Relaxed surfaces of MgAu2O4 (C2221)

Miller indices refer to the conventional cell with roughly a = 3.7 Å, b = 10.7 Å, c = 8.7 Å. A slab's termination, or an adsorbate's site, needn't be the most stable one. Unless it was free, the lattice is the bulk crystal's, which may come from another functional.

A (110) slab (12 Au, 6 Mg and 24 O atoms), relaxed in r2SCAN:
42
Lattice="5.6823 0 0 0 8.7106 0 0 0 24.9461" pbc="T T F"
O 4.595 5.739 7.317
O 1.952 5.816 7.719
Au 3.25 4.359 7.793
O 4.783 3.086 7.91
Au 0.418 4.586 7.953
Mg 3.455 6.977 8.644
O 1.741 3.283 8.75
O 4.376 0.086 9.145
O 1.83 7.852 9.192
Mg 5.179 1.946 9.396
Au 2.606 0.711 9.925
O 0.808 1.178 10.631
Au 2.396 3.87 10.641
O 3.669 2.31 10.736
O 4.164 6.57 10.755
Au 5.415 8.179 10.773
O 1.216 5.454 10.868
Au 5.1 4.964 11.587
Mg 2.453 6.615 12.086
O 3.278 4.484 12.303
O 0.733 7.679 12.424
O 0.066 3.324 12.522
O 3.203 0.129 12.643
Mg 4.028 2.26 12.86
Au 1.381 0.609 13.359
O 5.265 1.099 14.078
O 2.317 2.215 14.191
Au 1.066 3.824 14.173
O 2.812 6.665 14.21
O 5.673 5.533 14.315
Au 4.085 8.225 14.305
Au 3.876 5.066 15.021
Mg 1.302 6.301 15.551
O 4.651 3.497 15.754
O 2.105 4.441 15.801
O 4.74 7.638 16.196
Mg 3.026 2.621 16.302
Au 0.38 0.23 16.993
O 1.698 7.441 17.036
Au 3.231 0.003 17.153
O 4.529 1.461 17.227
O 1.886 1.383 17.629

A (110) slab (12 Au, 6 Mg and 24 O atoms), relaxed in r2SCAN:
42
Lattice="5.6823 0 0 0 8.7106 0 0 0 24.715" pbc="T T F"
O 1.245 3.224 7.243
O 4.633 0.194 7.29
Mg 5.472 2.057 7.736
Au 2.803 0.533 7.948
O 1.035 0.933 8.746
O 3.647 2.298 8.733
Au 2.321 3.808 8.726
Au 5.54 8.079 8.895
O 1.275 5.436 9.062
O 4.23 6.594 9.096
Au 5.139 4.939 9.753
Mg 2.562 6.476 10.339
O 3.327 4.421 10.384
O 0.068 3.245 10.626
O 0.821 7.567 10.58
O 3.232 0.065 10.789
Mg 3.999 2.216 10.94
Au 1.421 0.551 11.45
O 5.285 1.06 12.114
O 2.323 2.194 12.249
Au 1.056 3.789 12.298
Au 4.204 8.145 12.417
O 2.937 6.549 12.466
O 5.657 5.416 12.601
Au 3.839 4.907 13.265
Mg 1.261 6.571 13.775
O 2.028 4.42 13.926
O 4.439 3.212 14.135
O 5.192 7.6 14.089
O 1.933 0.066 14.331
Mg 2.698 2.121 14.376
Au 0.121 0.584 14.962
O 1.03 2.239 15.619
O 3.985 1.081 15.653
Au 5.402 3.724 15.82
O 4.225 5.288 15.969
O 1.613 6.654 15.982
Au 2.939 8.163 15.989
Au 2.457 4.888 16.767
Mg 5.471 6.412 16.979
O 0.627 4.55 17.425
O 4.016 7.579 17.472

A (001) slab (8 Au, 4 Mg and 16 O atoms), relaxed in r2SCAN with the first 14 atoms held:
28
Lattice="3.7249 0 0 1.8625 5.3684 0 0 0 30.6382" pbc="T T F"
O 2.602 2.989 11.515
Au 1.385 1.481 12.022
O 0.178 0 12.59
Au 3.248 3.888 13.158
O 4.465 2.38 13.665
Mg 3.725 0.793 14.768
O 3.725 5.047 14.768
O 2.985 2.38 15.871
Au 4.202 3.888 16.378
O 3.547 0 16.945
Au 2.34 1.481 17.513
O 1.123 2.989 18.02
O 1.862 0.322 19.123
Mg 1.862 4.576 19.123
O 2.83 2.481 7.198
Au 4.075 3.867 7.776
O 5.354 5.288 8.373
Au 2.304 1.449 8.776
O 1.126 2.924 9.36
O 1.87 0.308 10.428
Mg 1.863 4.596 10.423
O 2.596 2.936 20.239
Au 1.352 1.469 20.731
O 2.017 5.309 21.185
Au 3.233 3.873 21.877
O 4.364 2.323 22.436
Mg 3.625 0.53 23.134
O 3.657 5.159 23.401

A (111) slab (16 Au, 8 Mg and 32 O atoms), relaxed in r2SCAN with the first 24 atoms held:
56
Lattice="5.6823 0 0 1.2209 9.3946 0 0 0 26.9716" pbc="T T F"
O 5.376 5.359 11.181
Au 3.829 8.294 11.243
Mg 5.21 0.604 11.324
Au 0.632 3.555 11.348
O 1.27 1.693 11.572
O 4.52 2.783 11.743
Au 0.945 6.878 11.718
O 2.006 8.519 12.041
Mg 3.712 4.836 12.474
O 3.547 0.081 12.617
O 1.971 5.792 13.052
Au 2.296 1.547 13.286
O 4.403 6.695 13.686
O 1.235 2.952 14.193
O 4.155 4.04 14.444
Au 2.608 6.976 14.506
Au 5.093 2.236 14.611
Mg 5.21 8.68 14.587
O 0.049 0.375 14.834
O 3.299 1.465 15.006
Au 5.406 5.56 14.981
O 6.467 7.201 15.304
Mg 2.492 3.518 15.737
O 3.547 8.158 15.88
O 5.596 0.058 7.296
O 3.593 5.542 7.674
Au 3.796 0.191 8.07
Au 1.876 4.823 8.051
O 0.952 6.593 8.09
Mg 0.743 1.963 8.311
O 2.537 2.949 8.271
O 5.833 4.017 8.508
Au 2.155 8.164 8.451
O 1.964 0.409 8.83
Mg 4.95 5.905 9.079
O 4.755 1.422 9.412
O 3.248 7.098 9.762
Au 3.513 2.879 10.013
O 5.647 8.091 10.471
O 2.457 4.271 10.929
O 0.769 4.453 16.295
Au 0.974 0.216 16.586
O 3.296 5.313 16.902
O 5.444 1.597 17.306
O 2.839 2.834 17.74
Mg 4.066 7.128 17.734
Au 1.527 5.551 17.765
Au 3.638 1.003 17.974
Au 4.265 4.208 18.304
O 1.805 0.437 18.431
O 5.241 8.57 18.442
O 5.397 5.794 18.567
Mg 1.02 2.317 18.664
O 2.63 6.655 19.095
Au 1.187 7.962 19.298
O 5.264 3.168 19.592

A (131) slab (20 Au, 10 Mg and 40 O atoms), relaxed in r2SCAN with the first 24 atoms held:
70
Lattice="7.7484 0 0 2.686 9.0848 0 0 0 26.3361" pbc="T T F"
Mg 1.827 4.96 10.975
Au 4.401 3.223 11.169
O 0.81 0.321 11.3
Au 7.412 2.008 11.273
Au 5.09 6.498 11.449
O 6.323 3.64 11.547
O 4.559 1.337 11.753
O 6.178 8.016 12.109
Au 8.1 7.46 12.199
O 2.248 6.851 12.259
O 9.005 4.365 12.982
O 5.257 5.464 13.156
O 7.567 2.011 13.261
Mg 2.926 8.811 13.308
Mg 6.89 4.227 13.449
Au 1.715 2.49 13.643
Au 4.726 1.275 13.748
O 8.559 8.673 13.775
Au 2.404 5.765 13.924
O 3.637 2.907 14.021
O 1.873 0.604 14.227
O 3.492 7.283 14.583
O 7.311 6.117 14.734
Au 5.414 6.727 14.673
Au 3.32 0.309 7.006
O 2.358 2.025 6.98
O 7.299 7.989 7.055
O 6.475 5.734 8.213
O 2.946 6.738 8.278
O 5.167 3.473 8.439
Mg 4.515 5.515 8.626
Au 7.067 3.914 8.679
Mg 5.489 1.452 8.833
Au 7.687 7.181 8.804
Au 2.35 2.598 8.867
O 1.26 4.253 8.969
O 3.574 1.056 9.151
O 7.324 2.029 9.28
O 8.857 8.691 9.35
Au 3.024 8.117 9.628
O 4.924 7.6 9.818
O 3.933 5.096 10.586
O 8.005 6.265 10.602
O 2.466 2.913 10.843
Mg 2.863 0.374 10.891
O 6.26 3.712 15.458
O 2.704 4.763 15.713
O 4.834 1.315 15.755
Mg 7.983 8.063 15.789
Mg 4.142 3.407 15.863
Au 6.735 1.812 16.028
Au 1.993 0.582 16.197
O 5.826 7.983 16.243
O 0.916 2.249 16.289
Au 7.48 5.067 16.423
O 9.654 9.028 16.539
O 8.678 6.541 17.028
Au 2.855 6.019 17.282
O 4.855 5.536 17.7
Mg 1.448 2.89 18.049
O 3.536 3.081 18.02
O 2.001 0.744 18.221
O 7.496 4.052 18.201
Au 5.482 3.661 18.35
Mg 5.222 7.528 18.254
Au 3.893 1.111 18.66
O 3.169 7.426 18.668
Au 9.669 9.029 18.651
O 5.808 1.661 19.02
O 6.812 8.328 19.1

A (131) slab (20 Au, 10 Mg and 40 O atoms), relaxed in r2SCAN with the first 24 atoms held:
70
Lattice="7.7484 0 0 2.686 9.0848 0 0 0 26.3361" pbc="T T F"
Mg 1.827 4.96 10.975
Au 4.401 3.223 11.169
O 0.81 0.321 11.3
Au 7.412 2.008 11.273
Au 5.09 6.498 11.449
O 6.323 3.64 11.547
O 4.559 1.337 11.753
O 6.178 8.016 12.109
Au 8.1 7.46 12.199
O 2.248 6.851 12.259
O 9.005 4.365 12.982
O 5.257 5.464 13.156
O 7.567 2.011 13.261
Mg 2.926 8.811 13.308
Mg 6.89 4.227 13.449
Au 1.715 2.49 13.643
Au 4.726 1.275 13.748
O 8.559 8.673 13.775
Au 2.404 5.765 13.924
O 3.637 2.907 14.021
O 1.873 0.604 14.227
O 3.492 7.283 14.583
O 7.311 6.117 14.734
Au 5.414 6.727 14.673
O 2.168 2.008 6.999
Au 3.268 0.363 7.106
O 7.254 8.025 7.111
O 6.461 5.734 8.22
O 2.951 6.74 8.279
O 5.153 3.452 8.43
Mg 4.502 5.494 8.621
Au 7.054 3.915 8.684
Mg 5.508 1.444 8.833
Au 7.678 7.173 8.827
Au 2.311 2.623 8.879
O 8.992 4.283 8.998
O 3.557 1.028 9.076
O 7.327 2.031 9.281
O 8.853 8.686 9.363
Au 3.025 8.118 9.631
O 4.927 7.612 9.823
O 3.931 5.095 10.586
O 7.994 6.254 10.617
Mg 2.859 0.377 10.892
O 2.472 2.895 10.854
O 6.26 3.712 15.457
O 2.703 4.763 15.711
O 4.834 1.314 15.751
Mg 7.984 8.062 15.794
Mg 4.143 3.41 15.864
Au 6.735 1.81 16.027
Au 1.993 0.581 16.197
O 5.826 7.981 16.242
O 0.916 2.247 16.29
Au 7.481 5.066 16.423
O 9.653 9.026 16.536
O 8.678 6.539 17.03
Au 2.856 6.018 17.282
O 4.856 5.534 17.695
O 3.536 3.079 18.017
Mg 1.447 2.886 18.051
O 2.002 0.741 18.22
O 7.498 4.049 18.2
Au 5.483 3.659 18.349
Mg 5.221 7.526 18.255
Au 3.894 1.109 18.658
O 3.172 7.422 18.67
Au 9.672 9.027 18.656
O 5.809 1.66 19.019
O 6.814 8.325 19.096
